Relaxed structures from a DFT study of interstitial H in amorphous Ga-Zn oxide (Ga:Zn = 2:1)

They can include metastable forms and reference structures, such as a clean host or a free molecule. Learned potentials proposed many of the starting structures, and made any amorphous part.

A periodic cell (Ga48HO96Zn24, charge -1), relaxed in HSE06:
169
Lattice="12.7739 0 0 0 12.7739 0 0 0 12.7739" pbc="T T T"
O 5.252 9.98 0.036
Ga 8.878 1.672 0.074
Zn 3.598 2.424 0.103
Ga 0.932 4.58 0.096
O 7.144 4.972 0.332
Ga 4.65 11.729 0.382
Ga 9.03 11.48 0.46
O 4.709 3.95 0.574
O 2.806 11.671 0.556
Ga 3.645 5.465 0.77
Ga 4.165 8.524 0.773
O 10.827 7.888 0.944
O 0.042 10.039 1.075
Ga 1.928 10.091 1.109
O 9.75 0.253 1.207
O 12.627 0.831 1.216
Ga 11.52 6.214 1.249
Ga 7.071 8.966 1.242
Zn 1.677 0.22 1.403
O 7.745 2.412 1.429
O 7.705 10.663 1.366
O 1.968 5.177 1.519
Ga 6.215 3.796 1.703
Zn 8.345 5.839 1.657
O 12.617 3.884 1.805
O 10.12 5.103 1.841
O 2.849 1.706 1.872
O 8.235 7.744 2.032
O 5.224 12.477 1.963
O 5.565 8.385 2.122
Ga 11.187 0.665 2.3
O 2.996 8.956 2.293
Ga 9.835 8.433 2.448
H 2.443 2.39 2.459
O 10.35 10.153 2.459
O 4.26 5.923 2.587
O 12.592 6.499 2.682
O 1.277 11.463 2.724
Ga 11.084 3.808 2.799
Ga 12.233 10.629 2.793
O 6.987 5.141 2.92
Ga 8.44 1.716 3.016
O 10.296 2.154 2.977
Zn 4.462 1.237 3.09
O 5.294 2.976 3.117
Ga 0.95 4.817 3.082
Zn 2.99 7.234 3.341
Ga 6.38 11.957 3.303
Zn 5.958 6.884 3.426
O 8.084 12.72 3.44
O 11.405 12.16 3.555
Zn 4.016 4.343 3.692
Zn 4.539 9.459 3.682
O 2.191 3.474 3.754
Zn 9.51 11.408 3.768
O 10.259 7.482 4.01
O 12.643 9.251 4.047
O 6.232 10.322 4.011
O 1.75 6.112 4.244
Ga 12.126 7.424 4.168
O 11.979 4.267 4.348
Ga 2.098 11.921 4.279
Zn 7.576 4.304 4.489
O 5.507 0.298 4.602
O 2.77 0.822 4.606
O 7.891 2.483 4.562
O 4.431 7.688 4.737
O 3.399 10.709 4.73
O 7.317 7.538 4.843
Ga 1.942 2.45 5.237
Zn 7.347 9.43 5.221
Ga 8.97 6.962 5.286
O 9.045 10.391 5.335
Zn 7.062 1.032 5.51
O 4.747 4.898 5.538
O 0.732 11.651 5.524
O 8.865 5.141 5.633
O 0.251 1.816 5.778
Ga 0.208 9.871 5.756
O 12.518 7.047 5.918
Ga 12.025 3.478 6.02
Ga 1.238 5.943 5.968
Zn 4.206 0.568 6.124
Ga 4.378 6.633 6.23
O 1.054 4.174 6.391
Ga 12.666 0.174 6.509
O 10.309 2.658 6.469
Ga 3.215 10.335 6.496
O 3.262 2.572 6.603
O 1.683 9.308 6.598
O 8.229 0.064 6.704
Ga 4.909 3.481 6.695
Ga 10.124 10.843 6.73
O 10.878 12.556 6.683
O 11.557 9.743 6.822
O 5.759 1.801 6.898
O 9.476 7.753 6.866
O 2.633 6.598 6.977
Ga 9.521 4.263 7.141
Ga 9.617 1.122 7.271
O 3.354 11.988 7.286
O 11.361 4.716 7.419
Zn 11.428 7.821 7.428
O 6.808 9.6 7.412
O 3.89 8.998 7.525
O 5.611 6.918 7.664
Zn 7.491 11.491 7.916
Zn 2.14 3.455 7.98
Ga 2.141 8.112 8.023
Ga 8.381 8.687 7.972
O 5.908 4.154 8.059
O 0.478 12.671 8.249
O 8.405 2.484 8.273
Ga 5.458 8.665 8.338
O 9.167 10.353 8.307
O 8.554 5.182 8.462
Ga 6.626 1.864 8.573
Ga 6.743 5.735 8.576
O 0.321 8.21 8.625
Ga 2.26 12.172 8.802
O 0.593 2.855 8.903
Ga 12.221 4.237 9.007
O 6.913 0.081 9.119
O 10.312 0.956 9.1
O 3.204 4.524 9.178
O 10.757 7.214 9.329
O 7.782 7.53 9.276
Ga 11.867 0.026 9.541
O 2.036 10.508 9.565
O 2.79 0.876 9.666
Ga 9.232 6.388 9.73
O 2.685 7.506 9.715
Zn 0.18 9.954 9.702
Ga 9.5 2.468 9.799
O 0.44 5.628 9.794
O 11.417 11.067 9.76
Zn 4.859 3.957 9.871
O 10.767 3.761 10.01
O 5.652 2.269 10.055
Ga 12.418 7.259 10.11
O 5.094 9.091 10.063
Ga 2.332 5.769 10.187
Zn 9.64 10.591 10.329
O 6.365 5.303 10.449
Zn 1.399 1.947 10.46
Zn 3.097 9.204 10.67
O 7.608 10.634 10.658
Zn 4.214 1.22 10.949
Ga 6.958 12.388 10.875
O 12.623 0.723 11.02
O 8.319 2.704 11.224
O 9.161 5.548 11.348
O 12.467 8.662 11.263
Ga 6.345 9.485 11.312
Ga 7.697 4.41 11.451
O 5.289 12.43 11.585
Zn 10.71 4.385 11.883
O 2.449 5.202 11.892
O 8.336 0.074 11.998
O 0.776 2.946 12.062
Zn 6.183 6.507 12.115
O 10.132 10.375 12.239
O 7.14 8.171 12.291
O 12.153 5.587 12.424
Ga 12.212 1.764 12.47
O 2.652 9.045 12.516
O 10.549 2.541 12.617
O 4.44 6.91 12.705
Ga 11.552 9.284 12.711

A periodic cell (Ga48O96Zn24), relaxed in r2SCAN:
168
Lattice="12.7739 0 0 0 12.7739 0 0 0 12.7739" pbc="T T T"
Ga 8.893 1.682 0.113
Ga 0.909 4.543 0.114
O 7.17 4.986 0.341
O 4.687 3.973 0.413
O 2.75 11.571 0.417
Ga 9.083 11.481 0.537
Ga 4.588 11.745 0.453
Ga 3.682 5.549 0.66
Ga 4.199 8.546 0.761
O 10.82 7.884 0.963
O 0.033 10.026 1.075
Ga 1.913 10.031 1.066
O 9.757 0.28 1.271
O 12.621 0.837 1.25
Ga 11.519 6.213 1.268
Ga 7.105 8.999 1.263
Zn 1.652 0.152 1.362
O 7.725 2.422 1.442
O 7.724 10.697 1.436
Zn 3.286 3.024 1.498
O 2.158 4.686 1.533
Ga 6.174 3.81 1.623
O 3.119 1.232 1.666
Zn 8.33 5.844 1.714
O 12.594 3.901 1.8
O 10.108 5.13 1.894
O 5.258 12.302 2.045
O 8.231 7.751 2.078
O 5.58 8.429 2.119
O 3.017 8.989 2.298
Ga 11.196 0.69 2.368
O 4.215 5.986 2.503
Ga 9.841 8.453 2.469
O 10.35 10.184 2.456
O 12.699 6.493 2.634
O 1.282 11.442 2.726
Ga 11.067 3.823 2.826
Ga 12.252 10.643 2.797
O 5.044 3 2.908
O 6.908 5.14 2.914
Ga 8.415 1.741 3.047
O 10.279 2.176 3.046
Zn 4.427 1.095 3.108
Ga 0.971 4.73 3.124
Zn 2.985 7.299 3.332
Ga 6.457 11.903 3.35
Zn 5.972 6.927 3.415
O 8.124 12.739 3.527
O 11.431 12.167 3.607
Zn 4.558 9.506 3.687
O 2.241 3.482 3.845
Zn 4.003 4.473 3.756
Zn 9.548 11.417 3.821
O 10.303 7.467 4.001
O 12.658 9.254 4.042
Ga 12.178 7.418 4.128
O 6.266 10.291 4.098
O 1.82 6.085 4.218
O 12.029 4.275 4.348
Ga 2.102 11.922 4.272
O 7.754 2.525 4.548
Zn 7.526 4.367 4.509
O 5.536 0.297 4.618
O 2.803 0.794 4.684
O 4.46 7.686 4.707
O 3.424 10.735 4.758
O 7.335 7.514 4.863
Ga 1.983 2.41 5.269
Ga 9.006 6.962 5.288
Zn 7.381 9.402 5.294
O 9.076 10.377 5.364
Zn 7.087 1.015 5.545
O 4.829 4.911 5.534
O 8.885 5.132 5.612
O 0.756 11.65 5.553
O 0.268 1.827 5.8
Ga 0.215 9.866 5.762
Ga 1.274 5.964 5.949
O 12.561 7.074 5.893
Ga 12.047 3.491 6.04
Zn 4.25 0.528 6.141
Ga 4.42 6.665 6.224
O 1.044 4.223 6.433
Ga 12.686 0.179 6.527
O 10.313 2.653 6.469
Ga 3.222 10.365 6.526
O 1.699 9.311 6.604
O 3.261 2.608 6.672
Ga 4.92 3.481 6.701
O 10.896 12.559 6.71
O 8.22 0.059 6.771
Ga 10.143 10.841 6.769
O 5.76 1.797 6.929
O 9.501 7.754 6.877
O 11.585 9.746 6.865
O 2.679 6.578 6.979
Ga 9.51 4.256 7.138
Ga 9.629 1.118 7.284
O 11.337 4.752 7.407
Zn 11.454 7.809 7.421
O 6.831 9.62 7.438
O 3.374 12.011 7.372
O 3.919 8.993 7.498
O 5.634 6.93 7.667
Zn 2.136 3.561 7.987
Ga 2.165 8.109 8.013
Ga 8.407 8.694 7.992
Zn 7.482 11.513 8.018
O 5.892 4.161 8.095
O 8.403 2.506 8.293
Ga 5.473 8.681 8.348
O 9.174 10.37 8.347
O 0.488 12.697 8.291
O 8.561 5.193 8.46
Ga 6.625 1.929 8.601
Ga 6.764 5.754 8.572
O 0.34 8.181 8.629
O 0.558 2.861 8.827
Ga 2.231 12.155 8.855
Ga 12.198 4.259 8.985
O 10.28 0.928 9.122
O 6.809 0.127 9.194
O 10.757 7.23 9.324
O 7.785 7.543 9.298
O 3.129 4.454 9.375
O 2.042 10.479 9.584
Ga 11.835 12.77 9.558
Ga 9.239 6.396 9.736
O 2.741 7.51 9.69
Zn 0.184 9.926 9.695
Ga 9.505 2.458 9.822
O 0.425 5.618 9.809
O 11.421 11.032 9.772
O 2.71 0.82 9.884
Zn 4.875 4.08 9.926
O 10.775 3.751 10.024
O 5.607 2.346 10.091
Ga 12.406 7.252 10.126
O 5.091 9.119 10.066
Ga 2.294 5.828 10.238
Zn 1.248 1.973 10.385
Zn 9.636 10.59 10.357
O 6.397 5.329 10.457
Zn 4.392 1.002 10.61
O 7.589 10.673 10.643
Zn 3.106 9.18 10.699
O 12.558 0.734 11.036
Ga 6.994 12.418 10.957
O 8.305 2.686 11.239
O 12.477 8.657 11.273
Ga 6.349 9.498 11.313
O 9.171 5.558 11.359
Ga 7.716 4.406 11.46
O 5.341 12.609 11.755
Zn 10.709 4.396 11.89
O 8.407 0.071 12.027
O 0.812 2.923 12.049
O 2.308 5.49 12.01
Zn 6.302 6.56 12.112
O 7.223 8.234 12.3
O 10.124 10.37 12.257
O 12.149 5.582 12.438
Ga 12.21 1.773 12.509
O 2.629 8.915 12.521
O 4.543 6.967 12.628
O 10.552 2.576 12.661
Ga 11.546 9.272 12.715
O 5.236 10.017 12.771
